Relaxed structures from a DFT study of Cl on O's site in amorphous In-Ga-Zn oxide (In:Ga:Zn = 5:1:6)

They can include metastable forms and reference structures, such as a clean host or a free molecule. Learned potentials proposed many of the starting structures, and made any amorphous part.

A periodic cell (ClGa6In30O89Zn36, charge +1), relaxed in r2SCAN:
162
Lattice="12.7649 0 0 0 12.7649 0 0 0 12.7649" pbc="T T T"
O 3.382 0.917 0.062
O 2.915 4.436 0.21
Zn 2.986 6.593 0.158
Zn 7.391 8.361 0.174
O 7.511 10.361 0.26
O 8.613 6.899 0.427
Ga 1.834 12.678 0.362
O 5.602 2.943 0.542
Zn 5.903 4.888 0.513
Zn 10.328 7.815 0.457
O 9.317 12.627 0.529
Zn 3.646 2.755 0.646
O 5.014 6.647 0.564
Zn 9.022 2.405 0.897
O 0.013 4.814 0.935
O 9.594 4.345 0.964
O 11.03 2.062 1.193
Ga 11.321 3.876 1.528
O 10.146 9.548 1.547
O 4.026 9.684 1.683
In 5.981 10.597 1.738
O 5.442 0.131 1.798
O 2.114 6.614 1.839
O 0.534 9.247 1.803
Zn 1.885 4.497 1.935
In 0.118 7.019 1.889
O 11.928 12.332 1.95
Zn 6.262 2.097 2.124
O 6.752 8.586 2.067
O 2.201 12.111 2.092
Ga 5.698 7.103 2.247
O 6.762 5.506 2.291
In 8.852 5.847 2.304
O 10.842 6.671 2.263
O 8.088 1.68 2.424
Zn 8.7 12.56 2.456
O 2.904 2.578 2.598
Zn 8.604 9.264 2.838
In 2.335 10.042 2.809
In 11.804 10.485 2.796
In 3.6 0.612 2.854
In 11.649 1.243 3.174
O 7.685 11.022 3.2
O 11.684 3.432 3.3
Zn 2.861 6.695 3.656
O 5.926 2.997 3.804
O 4.809 6.933 3.791
O 8.716 7.512 3.833
O 8.881 4.243 3.88
O 2.081 4.906 3.917
O 9.786 0.563 4.079
Zn 6.852 4.671 4.091
O 0.219 7.293 4.076
Cl 4.622 10.939 4.133
In 10.852 7.469 4.248
O 0.771 10.592 4.168
Zn 8.599 2.218 4.289
O 10.807 9.592 4.341
O 2.703 8.568 4.394
O 0.343 1.069 4.631
Ga 10.558 4.048 4.635
In 2.8 3.057 4.75
O 3.798 1.028 4.888
O 11.336 5.576 5.145
Zn 0.882 8.81 5.075
Zn 0.6 5.351 5.174
Zn 7.319 11.095 5.167
In 4.559 8.333 5.374
Zn 0.627 12.095 5.39
In 5.758 1.859 5.503
O 7.056 5.71 5.765
O 6.544 9.044 5.848
O 10.581 2.681 5.853
In 8.06 7.599 5.877
Zn 9.898 12.62 5.86
O 1.197 3.444 6.013
O 6.287 12.623 6.038
Zn 12.497 2.124 6.113
O 7.691 2.569 6.128
O 4.405 3.32 6.306
O 10.12 7.872 6.338
O 8.886 10.921 6.29
O 3.928 6.59 6.373
O 11.676 11.918 6.386
In 4.234 12.088 6.355
Zn 5.224 5.177 6.452
In 10.879 9.905 6.452
O 2.09 11.963 6.744
O 0.343 9.149 6.924
Zn 11.133 6.28 7.004
O 4.17 9.914 6.976
Zn 7.874 4.465 7.163
O 0.334 5.763 7.174
O 9.667 5.16 7.543
Zn 10.496 3.327 7.735
In 2.177 9.995 7.776
O 9.512 0.204 7.9
In 8.028 1.613 7.989
Zn 0.468 7.464 8.015
In 6.033 9.352 8.006
O 4.144 0.554 8.077
O 12.209 2.563 8.11
In 1.084 3.935 8.086
O 6.122 4.492 8.137
Zn 11.457 12.374 8.32
Ga 2.231 0.181 8.438
In 3.732 6.61 8.444
O 8.106 9.031 8.382
In 4.295 2.802 8.455
O 5.672 7.417 8.533
In 8.623 11.079 8.546
O 2.978 4.641 8.618
O 10.729 10.458 8.558
O 2.232 8.043 8.665
O 2.083 1.983 8.833
O 9.028 3.096 8.974
O 6.311 1.82 9.051
O 11.535 7.13 9.067
O 6.358 11.113 9.101
O 0.343 12.658 9.232
O 2.629 11.305 9.333
Zn 5.534 0.051 9.4
Zn 10.056 5.763 9.375
In 6.425 5.76 9.755
In 11.201 8.995 9.917
O 8.39 6.359 10.102
Zn 8.22 8.261 10.136
In 0.227 1.824 10.194
O 0.747 3.876 10.395
O 4.358 3.039 10.541
O 4.408 6.066 10.462
O 0.416 9.374 10.46
Zn 1.037 11.307 10.466
Zn 1.818 8.011 10.576
Zn 9.892 2.886 10.695
O 8.529 11.488 10.666
In 2.858 4.484 10.829
O 11.062 1.41 10.881
O 10.588 4.806 11.03
In 6.335 2.702 11.182
O 6.554 8.586 11.172
Zn 6.631 10.64 11.153
O 1.639 6.242 11.293
O 9.73 8.796 11.345
O 6.163 0.555 11.385
Zn 4.946 7.646 11.492
Zn 8.239 0.351 11.633
O 6.916 4.72 11.582
In 12.534 5.411 11.619
O 8.366 2.258 11.821
Zn 8.804 5.368 11.931
O 3.19 8.347 11.858
O 11.532 11.064 11.984
O 0.643 0.884 12.187
O 1.751 10.999 12.302
O 5.045 11.075 12.311
In 9.515 10.64 12.491
O 12.17 7.511 12.611
In 0.107 9.595 12.579
Zn 3.463 10.046 12.619
Ga 5.002 0.092 12.707
In 11.415 0.363 12.712

A periodic cell (ClGa6In30O89Zn36, charge +1), relaxed in HSE06:
162
Lattice="12.7649 0 0 0 12.7649 0 0 0 12.7649" pbc="T T T"
O 3.381 0.917 0.041
O 2.902 4.422 0.202
Zn 2.986 6.58 0.152
Zn 7.397 8.364 0.187
O 7.526 10.364 0.284
O 8.63 6.904 0.427
Ga 1.847 12.675 0.35
O 5.601 2.947 0.542
Zn 5.913 4.89 0.504
Zn 10.341 7.825 0.455
O 9.325 12.624 0.517
O 5.011 6.639 0.572
Zn 3.648 2.751 0.657
Zn 9.029 2.406 0.88
O 0.006 4.798 0.939
O 9.605 4.343 0.965
O 11.031 2.054 1.208
Ga 11.321 3.864 1.538
O 10.153 9.556 1.543
O 4.018 9.721 1.69
In 5.973 10.598 1.731
O 5.414 0.137 1.802
O 2.096 6.603 1.827
O 0.539 9.265 1.799
Zn 1.878 4.502 1.933
In 0.117 7.04 1.887
O 11.881 12.333 1.981
Zn 6.251 2.08 2.122
O 6.73 8.589 2.062
O 2.2 12.127 2.086
Ga 5.7 7.095 2.248
O 6.78 5.515 2.287
In 8.867 5.846 2.287
O 10.852 6.668 2.263
O 8.084 1.678 2.392
Zn 8.7 12.567 2.444
O 2.933 2.576 2.615
Zn 8.589 9.274 2.796
In 2.335 10.06 2.81
In 11.813 10.484 2.795
In 3.587 0.608 2.872
In 11.62 1.239 3.194
O 7.669 11.028 3.189
O 11.678 3.422 3.305
Zn 2.857 6.706 3.634
O 5.978 2.967 3.824
O 4.804 6.942 3.786
O 8.726 7.519 3.792
O 8.896 4.247 3.871
O 2.094 4.906 3.921
O 9.757 0.585 4.092
Zn 6.868 4.664 4.074
O 0.217 7.298 4.061
Cl 4.61 10.946 4.138
In 10.855 7.469 4.232
O 0.78 10.603 4.152
Zn 8.565 2.233 4.261
O 10.853 9.578 4.345
O 2.706 8.576 4.386
O 0.306 1.052 4.639
Ga 10.564 4.053 4.637
In 2.822 3.07 4.754
O 3.797 1.042 4.891
O 11.335 5.588 5.136
Zn 0.874 8.823 5.056
Zn 0.606 5.351 5.178
Zn 7.308 11.125 5.152
In 4.545 8.327 5.375
Zn 0.61 12.083 5.4
In 5.758 1.858 5.525
O 7.067 5.704 5.746
In 8.042 7.583 5.799
O 10.603 2.701 5.859
O 6.527 9.002 5.857
Zn 9.884 12.626 5.871
O 1.23 3.439 6.017
O 6.255 12.625 6.022
Zn 12.513 2.147 6.107
O 7.692 2.557 6.143
O 4.417 3.311 6.325
O 10.076 7.875 6.3
O 8.866 10.925 6.283
In 4.219 12.089 6.35
O 3.967 6.602 6.411
In 10.824 9.901 6.44
O 11.65 11.891 6.384
Zn 5.244 5.174 6.481
O 2.091 11.958 6.744
O 0.378 9.15 6.917
Zn 11.119 6.297 6.993
O 4.174 9.916 6.971
Zn 7.898 4.474 7.154
O 0.335 5.754 7.172
O 9.688 5.154 7.557
Zn 10.518 3.329 7.736
In 2.192 9.981 7.77
O 9.476 0.193 7.915
In 8.032 1.632 8.004
Zn 0.483 7.463 7.992
In 6.04 9.345 7.999
O 4.138 0.538 8.076
O 12.238 2.581 8.12
In 1.097 3.938 8.084
O 6.165 4.518 8.142
Zn 11.454 12.339 8.314
Ga 2.223 0.166 8.434
O 8.096 9.056 8.409
In 4.263 2.771 8.462
In 3.735 6.611 8.469
O 10.712 10.441 8.545
O 2.98 4.638 8.621
O 5.644 7.453 8.616
In 8.609 11.081 8.559
O 2.237 8.035 8.678
O 2.093 1.968 8.829
O 6.308 1.818 9.046
O 9.056 3.084 8.973
O 11.514 7.162 9.005
O 6.352 11.107 9.094
O 0.335 12.662 9.232
O 2.603 11.289 9.321
Zn 5.54 0.047 9.392
Zn 10.059 5.782 9.383
In 6.427 5.759 9.761
In 11.199 8.99 9.898
O 8.384 6.365 10.106
In 0.232 1.82 10.193
Zn 8.211 8.266 10.15
O 0.769 3.855 10.408
O 4.364 3.042 10.527
O 4.411 6.043 10.474
O 0.393 9.368 10.476
Zn 1.025 11.3 10.466
Zn 1.808 8.008 10.586
Zn 9.898 2.885 10.7
O 8.516 11.481 10.674
In 2.863 4.475 10.829
O 11.087 1.432 10.911
O 10.611 4.824 11.032
In 6.328 2.699 11.182
O 6.557 8.587 11.202
Zn 6.634 10.632 11.162
O 1.629 6.228 11.284
O 9.751 8.811 11.337
O 6.156 0.563 11.393
Zn 4.944 7.639 11.482
Zn 8.225 0.347 11.649
O 6.918 4.71 11.572
In 12.556 5.369 11.64
O 8.358 2.26 11.807
Zn 8.808 5.379 11.922
O 3.191 8.34 11.859
O 11.534 11.076 12.012
O 0.643 0.866 12.187
O 1.75 10.993 12.302
O 5.055 11.079 12.325
In 9.52 10.645 12.485
O 12.188 7.521 12.628
In 0.097 9.604 12.583
Zn 3.466 10.042 12.615
Ga 4.996 0.094 12.711
In 11.423 0.368 12.727

A periodic cell (ClGa6In30O89Zn36, charge -1), relaxed in r2SCAN:
162
Lattice="12.7649 0 0 0 12.7649 0 0 0 12.7649" pbc="T T T"
O 3.383 0.915 0.055
O 2.928 4.437 0.224
Zn 2.99 6.593 0.17
Zn 7.399 8.364 0.187
O 7.507 10.366 0.267
O 8.615 6.895 0.44
Ga 1.832 12.686 0.374
Zn 5.905 4.888 0.524
Zn 10.329 7.818 0.471
O 9.322 12.627 0.547
O 5.609 2.943 0.554
O 5.018 6.65 0.575
Zn 3.652 2.75 0.658
Zn 9.024 2.407 0.916
O 0.02 4.817 0.94
O 9.597 4.346 0.981
O 11.033 2.065 1.2
Ga 11.328 3.88 1.533
O 10.147 9.552 1.553
O 4.034 9.681 1.689
O 5.443 0.126 1.803
O 0.539 9.245 1.814
In 5.989 10.596 1.756
Zn 1.887 4.489 1.944
O 2.123 6.612 1.853
In 0.125 7.019 1.899
O 11.957 12.336 1.948
Zn 6.258 2.08 2.137
O 6.765 8.583 2.08
O 2.206 12.111 2.099
O 6.764 5.502 2.299
In 8.856 5.85 2.323
O 10.848 6.677 2.276
Ga 5.706 7.104 2.258
O 8.089 1.674 2.44
Zn 8.709 12.555 2.475
O 2.89 2.577 2.598
In 2.34 10.041 2.816
In 11.806 10.49 2.804
In 3.602 0.614 2.871
Zn 8.623 9.268 2.876
In 11.669 1.243 3.179
O 7.69 11.02 3.217
O 11.699 3.435 3.304
Zn 2.867 6.691 3.672
O 5.909 2.993 3.805
O 4.816 6.934 3.8
O 8.887 4.233 3.887
O 2.083 4.904 3.928
O 8.722 7.505 3.854
O 9.809 0.557 4.078
Zn 6.85 4.658 4.099
O 0.227 7.293 4.09
Cl 4.617 10.951 4.136
O 0.773 10.591 4.18
Zn 8.605 2.204 4.307
In 10.859 7.472 4.265
O 10.789 9.6 4.34
O 2.711 8.569 4.4
O 0.372 1.079 4.633
Ga 10.565 4.04 4.639
In 2.796 3.051 4.763
O 3.793 1.025 4.907
Zn 0.896 8.809 5.093
Zn 0.605 5.356 5.186
O 11.34 5.569 5.151
Zn 7.321 11.073 5.195
In 4.568 8.335 5.387
Zn 0.641 12.101 5.399
In 5.759 1.859 5.513
O 7.055 5.697 5.769
O 6.553 9.065 5.848
O 10.591 2.671 5.855
In 8.068 7.594 5.914
Zn 9.909 12.625 5.872
O 1.192 3.448 6.029
Zn 12.505 2.115 6.126
O 7.698 2.572 6.132
O 6.297 12.62 6.058
O 4.4 3.322 6.312
O 8.907 10.924 6.304
Zn 5.226 5.172 6.447
O 3.924 6.587 6.375
O 10.147 7.871 6.356
O 11.694 11.928 6.394
In 4.243 12.089 6.378
In 10.899 9.908 6.463
O 2.092 11.975 6.763
O 0.339 9.152 6.938
Zn 11.142 6.272 7.014
O 4.171 9.918 6.982
Zn 7.875 4.454 7.166
O 0.341 5.769 7.182
O 9.675 5.149 7.549
Zn 10.49 3.309 7.742
In 2.181 9.999 7.787
O 9.54 0.214 7.908
In 8.015 1.59 7.991
Zn 0.465 7.469 8.033
In 6.041 9.359 8.01
O 4.148 0.562 8.1
O 12.21 2.554 8.123
In 1.081 3.94 8.101
O 6.116 4.489 8.146
Zn 11.467 12.385 8.333
In 3.737 6.612 8.448
O 8.117 9.033 8.387
Ga 2.238 0.187 8.457
In 4.306 2.809 8.468
O 5.682 7.416 8.529
O 2.981 4.642 8.629
O 10.741 10.466 8.574
In 8.634 11.088 8.555
O 2.236 8.042 8.676
O 2.082 1.989 8.852
O 9.015 3.083 8.975
O 6.309 1.828 9.078
O 11.559 7.105 9.118
O 6.361 11.113 9.123
O 2.643 11.308 9.349
O 0.354 12.658 9.252
Zn 5.536 0.053 9.421
Zn 10.061 5.752 9.382
In 6.432 5.762 9.757
In 11.202 8.988 9.922
O 8.398 6.359 10.108
Zn 8.229 8.263 10.141
In 0.231 1.829 10.207
O 0.743 3.886 10.403
O 4.415 6.067 10.471
O 0.42 9.372 10.474
Zn 1.045 11.295 10.47
O 4.355 3.039 10.561
Zn 1.821 8.007 10.585
Zn 9.885 2.88 10.696
O 8.538 11.49 10.681
In 2.859 4.488 10.841
O 11.063 1.407 10.886
O 10.58 4.793 11.043
In 6.338 2.704 11.192
O 6.564 8.581 11.182
Zn 6.632 10.636 11.158
O 1.647 6.244 11.316
O 6.172 0.556 11.405
O 9.733 8.794 11.363
Zn 4.951 7.646 11.501
O 6.919 4.724 11.593
In 12.526 5.429 11.617
Zn 8.239 0.351 11.652
O 8.37 2.26 11.839
Zn 8.808 5.367 11.942
O 3.195 8.35 11.867
O 11.533 11.073 11.991
O 0.645 0.907 12.207
O 1.748 11.007 12.313
O 5.039 11.074 12.304
In 9.517 10.641 12.5
O 12.173 7.507 12.622
In 0.102 9.599 12.59
Zn 3.46 10.05 12.629
Ga 5.001 0.085 12.714
In 11.417 0.367 12.718

A periodic cell (ClGa6In30O89Zn36, charge -1), relaxed in HSE06:
162
Lattice="12.7649 0 0 0 12.7649 0 0 0 12.7649" pbc="T T T"
O 3.382 0.915 0.033
O 2.911 4.421 0.213
Zn 2.989 6.578 0.163
Zn 7.407 8.367 0.2
O 7.519 10.371 0.288
O 8.633 6.899 0.44
Ga 1.844 12.682 0.359
Zn 5.916 4.889 0.516
Zn 10.343 7.827 0.468
O 9.328 12.626 0.538
O 5.607 2.947 0.555
O 5.014 6.64 0.584
Zn 3.654 2.746 0.663
Zn 9.028 2.406 0.905
O 0.013 4.797 0.945
O 9.606 4.343 0.985
O 11.032 2.057 1.216
Ga 11.326 3.867 1.544
O 10.154 9.559 1.548
O 4.025 9.715 1.692
O 5.413 0.135 1.808
O 2.104 6.598 1.841
O 0.545 9.262 1.809
In 5.981 10.596 1.75
Zn 1.88 4.489 1.944
In 0.125 7.038 1.898
O 11.915 12.336 1.976
Zn 6.246 2.07 2.139
O 6.743 8.586 2.074
O 2.205 12.127 2.091
O 6.783 5.511 2.296
In 8.871 5.85 2.308
O 10.859 6.672 2.276
Ga 5.709 7.095 2.26
O 8.082 1.675 2.419
Zn 8.704 12.561 2.467
O 2.91 2.577 2.611
Zn 8.608 9.278 2.836
In 2.341 10.059 2.816
In 11.816 10.489 2.803
In 3.585 0.614 2.887
In 11.642 1.238 3.198
O 7.674 11.024 3.208
O 11.69 3.423 3.31
Zn 2.863 6.703 3.648
O 5.935 2.977 3.822
O 4.81 6.943 3.795
O 8.732 7.513 3.814
O 8.9 4.237 3.88
O 2.097 4.907 3.935
O 9.785 0.573 4.09
Zn 6.866 4.651 4.084
O 0.224 7.3 4.075
Cl 4.6 10.961 4.136
In 10.863 7.473 4.25
O 0.784 10.603 4.164
Zn 8.588 2.216 4.288
O 10.836 9.589 4.344
O 2.714 8.577 4.391
O 0.334 1.06 4.639
Ga 10.571 4.049 4.641
In 2.825 3.07 4.768
O 3.79 1.041 4.906
O 11.342 5.581 5.142
Zn 0.887 8.823 5.072
Zn 0.612 5.355 5.191
Zn 7.308 11.087 5.187
In 4.554 8.329 5.388
Zn 0.626 12.089 5.411
In 5.761 1.859 5.527
O 7.066 5.697 5.751
In 8.053 7.586 5.837
O 10.611 2.69 5.858
O 6.538 9.034 5.851
Zn 9.897 12.621 5.88
O 1.227 3.441 6.032
O 6.267 12.622 6.037
Zn 12.522 2.136 6.119
O 7.7 2.562 6.141
O 4.415 3.312 6.332
O 10.107 7.873 6.318
O 8.891 10.923 6.299
O 3.965 6.6 6.412
O 11.672 11.904 6.394
In 4.231 12.092 6.374
Zn 5.245 5.168 6.474
In 10.859 9.902 6.456
O 2.093 11.973 6.764
O 0.369 9.154 6.929
Zn 11.127 6.289 7.003
O 4.176 9.921 6.977
Zn 7.897 4.467 7.154
O 0.342 5.757 7.181
O 9.696 5.141 7.564
Zn 10.512 3.309 7.743
In 2.196 9.986 7.779
O 9.505 0.202 7.922
In 8.021 1.612 8.003
Zn 0.479 7.467 8.008
In 6.048 9.354 8.003
O 4.142 0.545 8.102
O 12.237 2.571 8.13
In 1.095 3.94 8.098
O 6.159 4.513 8.15
Zn 11.461 12.356 8.328
O 8.107 9.056 8.413
Ga 2.23 0.172 8.455
In 4.281 2.78 8.475
In 3.739 6.613 8.472
O 2.984 4.639 8.631
O 5.652 7.454 8.61
O 10.727 10.451 8.565
In 8.624 11.087 8.567
O 2.239 8.035 8.687
O 2.09 1.974 8.854
O 9.046 3.069 8.978
O 11.531 7.139 9.046
O 6.311 1.824 9.073
O 6.355 11.105 9.12
O 2.616 11.291 9.337
O 0.344 12.662 9.253
Zn 5.543 0.048 9.415
Zn 10.064 5.769 9.39
In 6.433 5.761 9.763
In 11.199 8.983 9.906
O 8.392 6.363 10.112
In 0.237 1.824 10.208
Zn 8.22 8.266 10.155
O 0.762 3.866 10.415
O 4.363 3.044 10.548
O 4.417 6.045 10.482
O 0.397 9.364 10.49
Zn 1.03 11.287 10.468
Zn 1.812 8.005 10.595
Zn 9.892 2.88 10.705
O 8.529 11.485 10.688
In 2.863 4.478 10.839
O 11.088 1.429 10.917
O 10.603 4.811 11.047
In 6.332 2.702 11.194
O 6.566 8.579 11.212
Zn 6.633 10.627 11.166
O 1.638 6.229 11.303
O 6.166 0.565 11.415
O 9.751 8.808 11.355
Zn 4.949 7.638 11.493
O 6.921 4.714 11.583
In 12.549 5.387 11.643
Zn 8.226 0.347 11.667
O 8.364 2.262 11.83
Zn 8.811 5.377 11.934
O 3.196 8.342 11.868
O 11.535 11.085 12.018
O 0.644 0.894 12.21
O 1.747 11.002 12.311
O 5.046 11.078 12.315
In 9.52 10.646 12.495
O 12.191 7.514 12.638
In 0.092 9.607 12.594
Zn 3.463 10.046 12.622
Ga 4.997 0.088 12.719
In 11.424 0.371 12.734
